Relaxed structures: Pm-3m PrCd(100) on Fm-3m KF(100)

1 cell of PrCd(100) on 1 of KF(100), with [001] along [011]; the film is strained by −3.1% and −3.1% in the plane and +5.9% along its normal. The learned potential PET-MAD placed the film on the substrate, for up to three pairs of terminations. DFT then relaxed up to 6 Å on each side of the interface, with the rest of the substrate held and the rest of the film rigid, and the same atoms of each slab alone.

The interface (3 Cd, 7 F, 7 K and 3 Pr atoms), relaxed in r2SCAN+rVV10:
20
Lattice="3.7311 0 0 0 3.7311 0 0 0 43.2" pbc="T T F"
K 0 0 7.104
F 1.865 1.864 7.126
F 0.004 0.005 9.737
K 1.875 1.873 9.75
K 0 0 12.394
F 1.866 1.866 12.394
F 0 0 15.032
K 1.866 1.866 15.032
K 0 0 17.67
F 1.866 1.866 17.67
K 1.864 1.859 20.337
F 3.73 3.725 20.319
K 3.722 3.716 22.961
F 1.857 1.85 23.138
Pr 1.856 1.847 25.761
Cd 3.72 3.711 27.677
Pr 1.854 1.844 29.727
Cd 3.718 3.708 31.763
Pr 1.849 1.836 33.849
Cd 3.717 3.702 35.83

The strained slab of Pm-3m PrCd(100) alone (3 Cd and 3 Pr atoms), relaxed in r2SCAN+rVV10:
6
Lattice="3.7311 0 0 0 3.7311 0 0 0 24" pbc="T T F"
Pr 1.849 1.838 7.084
Cd 3.715 3.703 8.985
Pr 1.848 1.838 11.027
Cd 3.713 3.702 13.062
Pr 1.845 1.83 15.149
Cd 3.712 3.696 17.129

The interface (3 Cd, 7 F, 7 K and 3 Pr atoms), relaxed in r2SCAN+rVV10:
20
Lattice="3.7311 0 0 0 3.7311 0 0 0 43.2" pbc="T T F"
K 0 0 7.231
F 1.865 1.864 7.253
F 0.004 0.005 9.865
K 1.875 1.873 9.877
K 0 0 12.521
F 1.866 1.866 12.521
F 0 0 15.159
K 1.866 1.866 15.159
K 0 0 17.798
F 1.866 1.866 17.798
K 1.863 1.863 20.446
F 3.729 3.729 20.435
K 0.007 0.001 23.103
F 1.872 1.867 23.071
Cd 1.875 1.867 25.652
Pr 0.009 0.001 27.685
Cd 1.876 1.867 29.742
Pr 0.01 0.002 31.745
Cd 1.879 1.863 33.896
Pr 0.012 3.727 35.85

The strained slab of Pm-3m PrCd(100) alone (3 Cd and 3 Pr atoms), relaxed in r2SCAN+rVV10:
6
Lattice="3.7311 0 0 0 3.7311 0 0 0 24" pbc="T T F"
Cd 1.877 1.863 6.925
Pr 0.011 3.728 8.911
Cd 1.877 1.866 10.971
Pr 0.009 0.002 13.027
Cd 1.877 1.863 15.179
Pr 0.011 3.728 17.133
